Relaxed structures from a DFT study of self-trapped holes (a peroxide at charge +2) in amorphous In-Ga-Zn oxide (In:Ga:Zn = 1:4:1)

They can include metastable forms and reference structures, such as a clean host or a free molecule. Learned potentials proposed many of the starting structures, and made any amorphous part.

A periodic cell (Ga48In12O102Zn12, charge +2), relaxed in r2SCAN:
174
Lattice="12.821 0 0 0 12.821 0 0 0 12.821" pbc="T T T"
O 6.145 4.904 0.05
O 10.88 1.58 0.225
O 11.725 11.398 0.334
Ga 4.462 1.287 0.384
O 0.252 7.779 0.429
In 3.752 11.22 0.373
O 8.803 3.762 0.517
In 4.558 6.195 0.504
O 10.387 8.871 0.503
O 6.256 1.875 0.579
O 1.335 4.851 0.566
Ga 12.687 1.582 0.658
O 10.702 6.139 0.803
Zn 7.68 7.378 0.822
Ga 6.98 3.545 0.94
O 2.829 7.313 0.919
O 1.454 10.528 0.85
O 7.666 9.313 1.156
O 3.403 2.751 1.316
Ga 7.382 0.527 1.394
O 0.669 0.236 1.613
Ga 11.52 7.688 1.564
Ga 1.308 8.818 1.595
O 3.773 0.107 1.685
Ga 9.518 5.059 1.7
O 5.844 7.481 1.74
Ga 9.342 9.698 1.784
Zn 10.065 2.222 1.946
Ga 12.733 11.334 1.912
O 0.078 2.911 2.036
O 4.479 10.162 2.046
Ga 0.475 4.709 2.197
Ga 6.107 9.293 2.2
O 8.31 6.266 2.398
O 12.372 9.334 2.365
O 8.339 1.649 2.471
Zn 2.31 0.972 2.553
O 4.331 5.428 2.605
O 6.707 3.847 2.743
O 12.508 6.296 2.718
O 9.426 11.285 2.701
O 6.533 12.348 2.651
O 10.32 3.956 2.862
Zn 6.319 5.744 2.933
Zn 3.653 3.657 3.049
O 10.088 8.473 3.099
O 11.055 1.109 3.198
In 3.398 7.111 3.35
O 1.984 8.556 3.267
O 1.792 4.556 3.579
Zn 5.169 0.578 3.694
Ga 12.511 2.077 3.666
O 12.124 11.431 3.723
Ga 7.802 11.507 3.708
Ga 7.611 2.635 3.846
O 6.954 9.845 3.796
Ga 3.8 10.463 3.769
O 3.667 1.946 4.025
Ga 11.401 9.541 4.048
Ga 10.503 12.461 4.134
O 1.161 1.118 4.218
O 2.042 11.059 4.163
O 1.865 5.827 4.348
In 8.842 7.109 4.272
O 4.382 8.737 4.354
Ga 12.503 6.547 4.548
O 6.613 6.593 4.625
Ga 10.405 4.205 4.743
O 4.568 11.838 4.748
O 6.453 1.62 4.795
O 12.166 3.486 4.762
O 10.632 6.109 4.792
O 8.797 12.527 4.879
O 12.457 8.32 5.037
Ga 0.725 12.262 5.044
O 8.715 3.434 5.064
In 1.407 9.378 5.228
In 6.226 8.705 5.454
O 10.519 10.247 5.549
O 11.646 0.159 5.738
Ga 2.837 1.619 5.657
O 8.259 8.313 5.807
Zn 0.501 3.928 6.208
Ga 6.169 5.784 6.239
O 1.868 0.226 6.446
Zn 5.765 2.452 6.361
O 5.015 4.333 6.359
O 0.103 5.962 6.379
O 0.383 10.928 6.39
Ga 4.849 12.011 6.547
O 2.327 3.224 6.555
O 2.449 8.139 6.558
O 10.487 4.307 6.687
O 4.351 1.106 6.8
In 8.301 0.387 6.851
O 7.76 5.268 6.903
O 5.085 9.929 6.878
Ga 11.346 11.359 6.907
O 6.65 12.025 6.872
Ga 8.815 3.496 7.05
O 5.362 7.264 6.963
Ga 11.516 1.481 7.106
In 9.722 8.973 7.081
O 9.76 1.822 7.16
Ga 11.244 5.79 7.348
Ga 3.535 4.39 7.393
Ga 1.346 6.953 7.458
Ga 4.07 8.45 7.471
O 7.279 2.383 7.6
O 12.699 2.742 7.64
O 9.707 11.914 7.746
O 9.967 7 7.877
Ga 1.263 12.417 8.039
O 2.525 5.744 8.209
O 12.262 0.056 8.278
O 11.26 9.983 8.264
Ga 8.519 5.92 8.437
O 8.263 9.636 8.41
Zn 1.605 2.56 8.526
In 6.386 10.738 8.546
O 0.407 7.958 8.626
O 4.428 11.803 8.619
Zn 4.288 0.948 8.814
O 12.118 5.386 8.897
O 1.458 10.829 8.93
O 8.798 4.158 8.989
O 3.53 3.567 9.062
Ga 0.025 9.673 9.085
O 2.235 0.834 9.229
O 3.76 8.738 9.243
Ga 7.287 2.983 9.416
Ga 9.272 11.245 9.456
O 7.583 12.057 9.641
O 7.595 6.883 9.677
Ga 12.031 3.838 9.843
O 5.643 1.802 9.875
Ga 11.627 0.461 9.999
O 11.176 2.225 10.045
Ga 2.311 5.006 10.04
Ga 8.021 8.652 9.995
In 3.233 10.74 10.004
O 1.045 3.655 10.067
Zn 12.576 6.851 10.096
O 6.172 4.347 10.168
O 6.364 9.427 10.243
Ga 4.633 3.284 10.581
O 10.295 12.265 10.633
O 9.338 9.733 10.74
O 8.074 2.087 10.826
Ga 4.869 8.513 10.75
O 1.493 6.455 10.876
O 11 7.455 10.946
O 12.534 9.877 10.95
O 0.17 0.081 11.138
Ga 1.924 0.9 11.135
In 6.891 0.363 11.214
Ga 6.782 5.793 11.184
O 10.893 4.533 11.269
O 5.331 6.955 11.503
O 3.561 1.976 11.618
In 9.796 2.793 11.611
O 3.464 4.595 11.569
Ga 10.89 9.196 11.586
O 2.37 11.929 11.618
O 3.878 9.713 11.717
Ga 10.16 6.118 11.848
Ga 0.478 11.256 12.031
O 8.332 6.426 12.102
O 1.133 2.162 12.307
O 5.182 12.566 12.257
Zn 10.173 12.437 12.609
Ga 2.435 3.423 12.708
Ga 1.487 6.553 12.687
O 8.287 12.695 12.801

A periodic cell (Ga48In12O102Zn12, charge +2), relaxed in HSE06:
174
Lattice="12.821 0 0 0 12.821 0 0 0 12.821" pbc="T T T"
O 6.143 4.919 0.051
O 10.882 1.595 0.231
In 3.787 11.234 0.347
O 11.712 11.408 0.333
Ga 4.463 1.305 0.382
O 8.795 3.773 0.514
In 4.588 6.216 0.517
O 0.27 7.765 0.451
O 10.395 8.875 0.5
O 6.251 1.895 0.597
O 1.335 4.846 0.568
Ga 12.691 1.597 0.658
O 10.686 6.144 0.806
Zn 7.693 7.383 0.826
O 1.42 10.543 0.844
Ga 6.977 3.561 0.942
O 2.857 7.286 0.91
O 7.678 9.319 1.162
O 3.434 2.78 1.296
Ga 7.371 0.548 1.396
O 3.738 0.111 1.637
O 0.64 0.249 1.63
Ga 11.521 7.68 1.56
Ga 1.276 8.848 1.602
Ga 9.509 5.059 1.704
O 5.859 7.496 1.737
Ga 9.353 9.693 1.787
Ga 12.708 11.351 1.907
Zn 10.068 2.218 1.962
O 0.067 2.915 2.04
O 4.493 10.185 2.035
Ga 0.478 4.708 2.198
Ga 6.112 9.303 2.192
O 8.32 6.277 2.406
O 12.355 9.335 2.358
O 8.335 1.659 2.474
Zn 2.302 0.931 2.573
O 4.342 5.447 2.619
O 6.731 3.869 2.741
O 12.49 6.281 2.721
O 9.428 11.274 2.708
O 6.54 12.37 2.66
O 10.301 3.957 2.865
Zn 6.323 5.758 2.946
Zn 3.647 3.66 3.039
O 10.089 8.472 3.099
O 11.047 1.112 3.228
O 1.993 8.573 3.246
In 3.384 7.117 3.328
O 1.802 4.585 3.564
Zn 5.184 0.588 3.733
Ga 12.511 2.075 3.666
O 12.116 11.422 3.721
Ga 7.805 11.505 3.696
Ga 7.618 2.654 3.845
O 6.937 9.857 3.793
Ga 3.812 10.461 3.763
O 3.642 1.93 4.021
Ga 11.4 9.536 4.046
Ga 10.504 12.456 4.146
O 1.142 1.101 4.231
O 2.059 11.052 4.182
O 1.862 5.833 4.312
In 8.848 7.115 4.271
O 4.382 8.731 4.336
Ga 12.488 6.542 4.547
O 6.628 6.593 4.638
O 12.172 3.503 4.74
Ga 10.406 4.204 4.742
O 6.447 1.661 4.793
O 10.622 6.109 4.794
O 4.575 11.831 4.755
O 8.796 12.505 4.885
O 12.475 8.318 5.008
O 8.723 3.432 5.07
Ga 0.727 12.249 5.056
In 1.412 9.373 5.218
In 6.223 8.697 5.438
O 10.521 10.222 5.555
Ga 2.835 1.611 5.666
O 11.64 0.132 5.753
O 8.258 8.329 5.784
Zn 0.486 3.914 6.209
Ga 6.163 5.786 6.244
Zn 5.773 2.453 6.382
O 5.01 4.339 6.376
O 0.099 5.97 6.381
O 0.381 10.908 6.374
O 1.863 0.218 6.457
O 2.324 3.22 6.548
Ga 4.86 12.006 6.55
O 2.446 8.156 6.564
O 10.488 4.304 6.682
In 8.323 0.37 6.85
O 4.351 1.097 6.797
O 7.744 5.26 6.912
O 5.355 7.274 6.944
O 5.106 9.932 6.871
Ga 11.349 11.331 6.9
O 6.65 12.055 6.909
Ga 11.514 1.451 7.118
Ga 8.82 3.487 7.051
In 9.706 8.968 7.077
O 9.763 1.81 7.152
Ga 11.242 5.783 7.348
Ga 3.522 4.384 7.389
Ga 1.349 6.959 7.456
Ga 4.077 8.465 7.462
O 7.292 2.377 7.608
O 12.702 2.711 7.619
O 9.717 11.904 7.755
O 9.957 6.994 7.853
Ga 1.263 12.429 8.056
O 2.511 5.736 8.204
O 11.267 9.96 8.246
O 12.265 0.051 8.296
Ga 8.517 5.912 8.429
O 8.258 9.638 8.398
Zn 1.593 2.561 8.533
In 6.391 10.744 8.55
O 0.423 7.958 8.637
O 4.427 11.787 8.621
Zn 4.292 0.933 8.815
O 12.091 5.379 8.905
O 1.453 10.829 8.925
O 8.797 4.155 8.978
O 3.519 3.563 9.053
Ga 0.023 9.671 9.083
O 2.231 0.835 9.237
O 3.767 8.743 9.234
Ga 7.29 2.984 9.417
Ga 9.275 11.247 9.463
O 7.611 6.879 9.675
O 7.584 12.034 9.669
O 5.644 1.804 9.872
Ga 12.017 3.844 9.87
Ga 11.636 0.463 10.015
Ga 2.302 5.002 10.038
Ga 8.02 8.65 9.974
In 3.223 10.729 9.992
O 11.179 2.224 10.066
O 1.028 3.662 10.061
Zn 12.581 6.845 10.093
O 6.176 4.338 10.18
O 6.366 9.416 10.219
Ga 4.625 3.28 10.566
O 10.3 12.266 10.633
Ga 4.873 8.515 10.74
O 9.347 9.717 10.716
O 8.08 2.087 10.825
O 1.489 6.441 10.888
O 12.524 9.879 10.947
O 11.007 7.443 10.959
O 0.179 0.076 11.149
Ga 1.938 0.888 11.146
In 6.903 0.368 11.214
Ga 6.776 5.797 11.181
O 10.87 4.528 11.277
O 3.455 4.575 11.544
O 5.33 6.96 11.498
O 3.567 1.964 11.611
In 9.788 2.79 11.624
Ga 10.886 9.184 11.579
O 2.377 11.915 11.606
O 3.901 9.732 11.699
Ga 10.149 6.116 11.854
Ga 0.468 11.25 12.036
O 8.326 6.428 12.097
O 1.148 2.155 12.313
O 5.212 12.585 12.269
Zn 10.166 12.452 12.604
Ga 2.442 3.426 12.705
Ga 1.506 6.546 12.695
O 8.28 12.716 12.809

A periodic cell (Ga48In12O102Zn12, charge +1, net moment 1 μB), relaxed in HSE06:
174
Lattice="12.821 0 0 0 12.821 0 0 0 12.821" pbc="T T T"
O 5.993 4.961 0.148
O 10.894 1.599 0.197
Ga 4.431 1.377 0.335
O 11.833 11.386 0.255
O 6.252 1.857 0.541
O 0.234 7.751 0.539
O 10.417 8.979 0.496
In 3.402 11.068 0.522
Ga 12.71 1.565 0.628
O 8.737 3.802 0.586
O 1.426 4.873 0.622
In 4.524 6.38 0.771
O 2.761 7.427 0.793
O 10.558 6.261 0.89
Zn 7.651 7.368 0.914
Ga 6.902 3.586 0.952
O 3.529 2.852 1.201
O 7.632 9.333 1.183
O 1.599 10.312 1.28
O 3.729 0.083 1.441
Ga 7.423 0.586 1.416
O 0.712 0.193 1.544
Ga 11.487 7.746 1.558
Ga 9.489 5.06 1.766
Ga 9.31 9.716 1.768
Ga 0.033 11.243 1.85
Zn 10.085 2.223 1.944
O 5.89 7.517 1.866
Ga 1.393 8.549 1.856
O 12.808 2.881 2.003
O 4.476 10.188 2.143
Ga 0.568 4.649 2.254
Ga 6.097 9.329 2.257
Zn 2.357 0.844 2.542
O 8.33 1.73 2.484
O 8.237 6.206 2.484
O 12.378 9.202 2.473
O 9.413 11.289 2.69
O 6.554 12.397 2.651
O 6.571 3.813 2.758
O 4.233 5.524 2.832
O 12.515 6.203 2.786
O 10.384 3.951 2.87
Zn 3.539 3.643 3.026
O 11.05 1.015 3.111
Zn 6.251 5.71 3.062
O 9.997 8.519 3.119
Ga 12.526 1.949 3.588
O 1.741 4.297 3.597
O 1.817 8.009 3.597
O 12.166 11.407 3.641
Ga 7.816 11.522 3.708
Zn 5.275 0.569 3.827
O 3.686 1.811 3.93
Ga 7.565 2.682 3.86
O 6.917 9.897 3.851
Ga 3.834 10.411 3.89
Ga 11.317 9.627 4.042
O 1.183 1.003 4.145
In 3.392 6.835 4.218
O 2.055 10.883 4.181
Ga 10.526 12.418 4.155
In 8.743 7.142 4.288
Ga 12.221 6.705 4.501
O 4.374 8.713 4.498
Ga 10.377 4.179 4.724
O 10.482 6.09 4.743
O 6.57 6.643 4.71
O 4.588 11.818 4.808
O 8.789 12.58 4.84
O 6.513 1.64 4.887
O 12.052 3.092 4.977
O 8.63 3.59 5.021
Ga 0.744 12.189 5.011
O 12.226 8.401 5.145
In 1.295 9.303 5.294
Zn 1.113 4.279 5.409
In 6.242 8.756 5.541
O 10.471 10.457 5.508
Ga 2.895 1.505 5.601
O 11.692 0.218 5.665
O 8.28 8.39 5.812
O 2.695 5.793 5.888
O 0.083 5.965 6.152
Ga 6.184 5.827 6.346
O 0.351 10.905 6.344
O 1.932 0.118 6.394
O 2.334 3.103 6.421
O 5.121 4.337 6.388
Ga 11.54 1.944 6.504
Zn 5.784 2.482 6.456
O 10.506 4.304 6.641
Ga 4.902 12.008 6.609
O 2.447 8.353 6.731
In 8.347 0.428 6.81
O 4.399 1.063 6.753
O 9.774 1.9 6.905
O 7.813 5.364 6.931
O 6.7 12.071 6.944
Ga 8.79 3.559 7.025
O 5.367 7.329 7.034
In 9.773 9.037 7.042
O 5.144 9.981 6.965
Ga 11.369 11.501 6.963
Ga 3.47 4.486 7.178
Ga 11.325 5.79 7.247
Ga 1.541 6.8 7.286
O 7.335 2.419 7.646
Ga 4.093 8.537 7.573
O 12.683 2.58 7.744
O 10.056 7.016 7.805
O 9.714 11.995 7.798
Ga 1.277 12.341 7.999
O 11.294 9.954 8.172
O 12.309 12.657 8.241
Zn 1.761 2.501 8.315
O 2.535 5.652 8.383
O 8.301 9.673 8.405
Ga 8.617 5.976 8.46
O 0.392 7.779 8.463
In 6.422 10.801 8.622
O 3.7 3.265 8.721
O 4.484 11.853 8.691
Zn 4.305 1.047 8.779
O 12.101 5.267 8.8
Ga 0.084 9.525 8.917
O 1.513 10.72 8.871
O 8.835 4.2 8.951
O 2.246 0.735 9.183
Ga 12.15 3.535 9.299
O 3.798 8.8 9.349
Ga 7.329 3.091 9.44
Ga 9.292 11.247 9.467
O 7.665 6.899 9.709
O 7.632 12.066 9.72
Ga 11.546 0.519 9.753
O 5.748 1.839 9.883
O 1.085 3.476 9.931
O 11.063 2.251 9.979
Ga 2.097 4.992 10.048
Zn 12.406 6.751 9.978
Ga 8.048 8.666 9.976
In 3.232 10.805 10.025
O 6.153 4.408 10.197
O 6.402 9.43 10.254
Ga 4.583 3.299 10.381
O 10.364 12.258 10.606
O 9.342 9.754 10.74
Ga 4.901 8.588 10.844
O 12.5 9.861 10.803
O 8.152 2.246 10.868
O 1.269 6.378 10.903
O 0.085 0.267 10.985
O 10.935 7.463 10.956
Ga 1.887 0.933 11.057
In 7.045 0.532 11.166
O 3.364 4.464 11.347
O 10.85 4.667 11.323
Ga 6.673 5.834 11.279
O 3.606 1.826 11.496
Ga 10.896 9.199 11.548
In 9.895 2.942 11.614
O 2.149 11.859 11.639
O 5.277 7.036 11.652
Ga 0.262 11.396 11.689
O 3.991 9.896 11.754
Ga 10.065 6.162 11.906
O 5.149 12.646 11.946
O 8.23 6.453 12.165
O 1.2 2.159 12.329
Zn 10.217 12.517 12.546
Ga 2.443 3.469 12.669
Ga 1.413 6.567 12.675
O 8.29 12.73 12.809

A periodic cell (Ga48In12O102Zn12, charge +1, net moment 1 μB), relaxed in HSE06:
174
Lattice="12.821 0 0 0 12.821 0 0 0 12.821" pbc="T T T"
O 5.983 4.974 0.135
O 10.834 1.6 0.213
Ga 4.462 1.264 0.318
O 11.861 11.381 0.26
O 0.264 7.775 0.547
O 10.439 8.974 0.49
In 3.636 11.174 0.471
Ga 12.641 1.618 0.615
O 6.229 1.9 0.595
O 8.73 3.806 0.575
O 1.443 4.872 0.631
In 4.54 6.418 0.733
O 2.779 7.443 0.78
Ga 6.901 3.612 0.933
O 10.605 6.239 0.873
Zn 7.694 7.396 0.874
O 7.684 9.35 1.184
O 1.702 10.394 1.24
O 3.332 2.7 1.317
Ga 7.395 0.565 1.381
O 0.681 0.253 1.5
Ga 11.522 7.752 1.565
O 3.821 0.127 1.723
Ga 9.499 5.066 1.746
O 5.928 7.535 1.832
Ga 1.46 8.628 1.799
Ga 9.359 9.735 1.771
Ga 0.102 11.264 1.838
Zn 10.051 2.191 1.978
O 12.776 2.906 2.027
O 4.52 10.178 2.132
Ga 6.149 9.349 2.249
Zn 2.263 1.072 2.329
Ga 0.576 4.667 2.255
O 12.418 9.271 2.443
O 8.284 1.703 2.493
O 8.271 6.246 2.454
O 6.593 12.337 2.625
O 6.588 3.895 2.737
O 4.243 5.559 2.811
O 12.5 6.214 2.799
O 9.461 11.274 2.757
O 10.299 3.931 2.899
Zn 3.555 3.709 3.032
Zn 6.263 5.794 3.026
O 10.067 8.511 3.097
O 11.049 1.02 3.151
Zn 5.021 0.383 3.457
Ga 12.534 1.95 3.615
O 1.745 4.331 3.61
O 1.837 8.058 3.555
O 12.25 11.466 3.638
Ga 7.837 11.533 3.735
Ga 7.509 2.713 3.798
O 6.957 9.891 3.857
Ga 3.831 10.365 3.864
Ga 11.364 9.673 4.008
O 1.294 1.08 4.099
O 3.892 1.993 4.081
In 3.36 6.839 4.201
O 2.076 10.874 4.178
Ga 10.536 12.413 4.209
In 8.776 7.172 4.258
Ga 12.182 6.698 4.516
O 4.399 8.685 4.482
O 6.192 1.713 4.689
Ga 10.323 4.138 4.744
O 6.626 6.644 4.711
O 10.456 6.056 4.762
O 4.582 11.801 4.76
O 8.754 12.658 4.862
O 12.042 3.095 5
Ga 0.809 12.209 4.962
O 8.589 3.428 5.064
O 12.211 8.411 5.127
In 1.286 9.308 5.277
Zn 1.099 4.287 5.419
O 10.5 10.542 5.449
In 6.27 8.747 5.527
Ga 2.914 1.544 5.63
O 11.72 0.252 5.675
O 8.33 8.423 5.784
O 2.683 5.804 5.888
O 0.058 5.965 6.161
Ga 6.193 5.817 6.333
O 0.389 10.935 6.322
O 1.929 0.155 6.378
O 2.324 3.125 6.445
O 5.113 4.336 6.386
Ga 11.547 1.951 6.547
Zn 5.74 2.475 6.484
Ga 4.925 12.01 6.549
O 10.458 4.273 6.648
O 2.446 8.356 6.702
O 4.401 1.043 6.779
In 8.403 0.365 6.908
O 7.8 5.301 6.936
O 5.152 9.988 6.923
O 6.714 12.066 6.914
O 9.794 1.862 7.025
O 5.387 7.331 7.013
Ga 11.423 11.493 6.952
Ga 8.767 3.494 7.075
In 9.787 9.04 7.051
Ga 3.466 4.505 7.195
Ga 11.297 5.759 7.25
Ga 1.543 6.808 7.279
Ga 4.098 8.541 7.532
O 7.294 2.338 7.635
O 12.673 2.606 7.79
O 10.022 6.984 7.808
O 9.745 11.909 7.824
Ga 1.289 12.355 7.989
O 11.354 9.911 8.104
O 12.317 12.658 8.236
Zn 1.749 2.536 8.345
O 2.541 5.678 8.39
O 8.284 9.646 8.393
Ga 8.599 5.918 8.466
O 0.418 7.779 8.467
In 6.407 10.78 8.601
O 3.688 3.297 8.74
O 4.489 11.828 8.692
Zn 4.282 1.006 8.798
O 12.06 5.263 8.814
Ga 0.116 9.523 8.924
O 1.526 10.736 8.867
O 8.775 4.128 8.975
O 2.246 0.757 9.188
O 3.81 8.8 9.302
Ga 12.129 3.545 9.372
Ga 7.272 2.987 9.476
Ga 9.261 11.236 9.512
O 7.644 6.865 9.695
O 7.601 12.066 9.708
Ga 11.547 0.492 9.76
O 5.673 1.801 9.924
O 11.06 2.219 10.01
O 1.084 3.519 9.953
Zn 12.422 6.755 9.964
Ga 8.038 8.634 9.958
In 3.236 10.803 10.035
Ga 2.114 5.023 10.066
O 6.149 4.362 10.219
O 6.405 9.421 10.248
Ga 4.549 3.304 10.414
O 10.366 12.23 10.614
O 9.349 9.714 10.72
Ga 4.89 8.575 10.807
O 12.519 9.861 10.8
O 8.079 2.108 10.884
O 1.268 6.401 10.913
O 0.094 0.228 10.969
O 10.956 7.445 10.96
Ga 1.862 0.95 11.068
In 6.874 0.389 11.244
O 10.804 4.606 11.291
Ga 6.681 5.82 11.259
O 3.366 4.514 11.386
Ga 10.915 9.186 11.542
O 3.523 1.942 11.59
In 9.807 2.891 11.591
O 5.293 7.031 11.616
O 3.93 9.825 11.733
Ga 0.314 11.382 11.719
O 2.195 11.908 11.658
Ga 10.09 6.13 11.894
O 8.25 6.44 12.145
O 1.104 2.197 12.293
O 5.147 12.542 12.269
Zn 10.222 12.502 12.55
Ga 2.44 3.421 12.659
Ga 1.425 6.566 12.687
O 8.302 12.7 12.813
